Relaxed structures: RuAl(110) on Mo-ended MoC(0001) (tungsten carbide structure)

The metal film is strained to fit the substrate, and the learned potential PET-MAD placed it. DFT then relaxed the substrate's upper half and the film's two nearest planes, with the rest of the film rigid.

The substrate's slab alone (30 C and 30 Mo atoms), relaxed in r2SCAN+rVV10:
60
Lattice="4.3589 2.5166 0 -7.2649 12.5832 0 0 0 26.4542" pbc="T T F"
C 1.454 0.84 5.5
C 0.001 3.357 5.5
C 2.907 3.357 5.5
C -1.452 5.873 5.5
C 1.454 5.873 5.5
C -2.905 8.39 5.5
C 0.001 8.39 5.5
C -4.358 10.907 5.5
C -1.452 10.907 5.5
C -2.905 13.423 5.5
Mo 0 0.001 6.581
Mo -1.453 2.518 6.581
Mo 1.453 2.518 6.581
Mo -2.906 5.034 6.581
Mo 0 5.034 6.581
Mo -4.359 7.551 6.581
Mo -1.453 7.551 6.581
Mo -5.812 10.068 6.581
Mo -2.906 10.068 6.581
Mo -4.359 12.584 6.581
C 1.453 0.839 8.069
C 0 3.356 8.069
C 2.906 3.356 8.069
C -1.453 5.872 8.069
C 1.453 5.872 8.069
C -2.906 8.389 8.069
C 0 8.389 8.069
C -4.359 10.905 8.069
C -1.453 10.905 8.069
C -2.906 13.422 8.069
Mo 0 0 9.434
Mo -1.453 2.517 9.434
Mo 1.453 2.517 9.434
Mo -2.906 5.034 9.434
Mo 0 5.034 9.434
Mo -4.359 7.55 9.434
Mo -1.453 7.55 9.434
Mo -5.812 10.067 9.434
Mo -2.906 10.067 9.434
Mo -4.359 12.584 9.434
C 1.453 0.839 10.896
C 0 3.356 10.896
C 2.906 3.356 10.896
C -1.453 5.872 10.896
C 1.453 5.872 10.896
C -2.906 8.389 10.896
C 0 8.389 10.896
C -4.359 10.906 10.896
C -1.453 10.906 10.896
C -2.906 13.422 10.896
Mo 1.452 2.516 12.217
Mo 4.358 2.516 12.217
Mo -0.001 5.033 12.217
Mo 2.905 5.033 12.217
Mo -1.454 7.55 12.217
Mo 1.452 7.55 12.217
Mo -2.907 10.066 12.217
Mo -0.001 10.066 12.217
Mo -4.36 12.583 12.217
Mo -1.454 12.583 12.217

The strained film alone (24 Al and 24 Ru atoms), relaxed in r2SCAN+rVV10:
48
Lattice="4.3589 2.5166 0 -7.2649 12.5832 0 0 0 26.4542" pbc="T T F"
Ru 3.494 2.581 14.537
Ru 0.83 3.839 14.537
Ru -1.834 5.098 14.537
Ru -0.139 8.873 14.537
Ru -2.802 10.131 14.537
Ru -5.466 11.389 14.537
Al 1.314 1.323 14.55
Al -1.349 2.581 14.55
Al 0.346 6.356 14.55
Al -2.318 7.614 14.55
Al -4.982 8.873 14.55
Al -3.287 12.648 14.55
Ru -0.018 1.951 16.66
Al 2.161 3.21 16.66
Al -0.502 4.468 16.66
Al -3.166 5.726 16.66
Ru 1.677 5.726 16.66
Ru -0.987 6.984 16.66
Ru -3.65 8.243 16.66
Al -1.471 9.501 16.66
Al -4.135 10.759 16.66
Al -6.799 12.018 16.66
Ru -1.955 12.018 16.66
Ru -4.619 13.276 16.66
Al 1.314 1.322 18.763
Al -1.35 2.58 18.763
Ru 3.493 2.58 18.763
Ru 0.83 3.839 18.763
Ru -1.834 5.097 18.763
Al 0.345 6.355 18.763
Al -2.319 7.614 18.763
Al -4.982 8.872 18.763
Ru -0.139 8.872 18.763
Ru -2.803 10.13 18.763
Ru -5.467 11.389 18.763
Al -3.287 12.647 18.763
Ru -0.018 1.951 20.868
Al 2.161 3.21 20.868
Al -0.502 4.468 20.868
Al -3.166 5.726 20.868
Ru 1.677 5.726 20.868
Ru -0.987 6.985 20.868
Ru -3.65 8.243 20.868
Al -1.471 9.501 20.868
Al -4.135 10.759 20.868
Al -6.799 12.018 20.868
Ru -1.955 12.018 20.868
Ru -4.619 13.276 20.868
